Relaxed structures: Fm-3m CaO(100) on Fm-3m BaSe(100)

2 cells of CaO(100) on 1 of BaSe(100), with [010] along [011]; the film is strained by −2.5% and −2.5% in the plane and +1.5% along its normal. The learned potential PET-MAD placed the film on the substrate, for up to three pairs of terminations. DFT then relaxed up to 6 Å on each side of the interface, with the rest of the substrate held and the rest of the film rigid, and the same atoms of each slab alone.

The interface (6 Ba, 16 Ca, 16 O and 6 Se atoms), relaxed in r2SCAN+rVV10:
44
Lattice="4.6734 0 0 0 4.6734 0 0 0 50.4" pbc="T T F"
Se 0.002 0.005 6.914
Ba 2.339 2.341 6.937
Ba 0.003 0.005 10.166
Se 2.338 2.343 10.172
Se 0 0 13.487
Ba 2.337 2.337 13.487
Ba 0 0 16.792
Se 2.337 2.337 16.792
Se 0.003 0.005 20.083
Ba 2.34 2.342 20.1
Ba 0.004 0.014 23.375
Se 2.343 2.345 23.427
O 4.668 0.042 26.241
Ca 2.331 0.047 26.506
Ca 4.666 2.38 26.505
O 2.329 2.384 26.751
O 2.33 0.046 28.936
O 4.666 2.382 28.936
Ca 4.667 0.045 28.956
Ca 2.33 2.383 28.974
Ca 2.33 0.046 31.374
O 4.667 0.046 31.374
O 2.33 2.383 31.374
Ca 4.667 2.383 31.374
O 2.33 0.046 33.806
Ca 4.667 0.046 33.806
Ca 2.33 2.383 33.806
O 4.667 2.383 33.806
Ca 2.33 0.046 36.239
O 4.667 0.046 36.239
O 2.33 2.383 36.239
Ca 4.667 2.383 36.239
O 2.33 0.046 38.671
Ca 4.667 0.046 38.671
Ca 2.33 2.383 38.671
O 4.667 2.383 38.671
Ca 2.333 0.047 41.092
O 4.667 0.046 41.079
O 2.33 2.382 41.079
Ca 4.67 2.384 41.092
O 2.33 0.043 43.46
Ca 4.668 0.044 43.5
Ca 2.331 2.381 43.5
O 4.667 2.38 43.46

The strained slab of Fm-3m CaO(100) alone (16 Ca and 16 O atoms), relaxed in r2SCAN+rVV10:
32
Lattice="4.6734 0 0 0 4.6734 0 0 0 30.24" pbc="T T F"
Ca 2.331 0.049 6.656
O 4.668 0.049 6.681
O 2.331 2.386 6.681
Ca 4.668 2.386 6.656
O 2.33 0.049 9.042
O 4.667 2.386 9.042
Ca 4.667 0.049 9.053
Ca 2.331 2.386 9.052
Ca 2.33 0.05 11.469
O 4.666 0.05 11.469
O 2.33 2.387 11.469
Ca 4.666 2.387 11.469
O 2.33 0.05 13.901
Ca 4.666 0.05 13.901
Ca 2.33 2.387 13.901
O 4.666 2.387 13.901
Ca 2.33 0.05 16.333
O 4.666 0.05 16.333
O 2.33 2.387 16.333
Ca 4.666 2.387 16.333
O 2.33 0.05 18.765
Ca 4.666 0.05 18.765
Ca 2.33 2.387 18.765
O 4.666 2.387 18.765
O 4.666 0.05 21.174
Ca 2.333 0.051 21.187
O 2.33 2.386 21.174
Ca 4.67 2.388 21.187
O 2.33 0.047 23.555
Ca 4.668 0.048 23.595
Ca 2.331 2.385 23.595
O 4.667 2.384 23.555
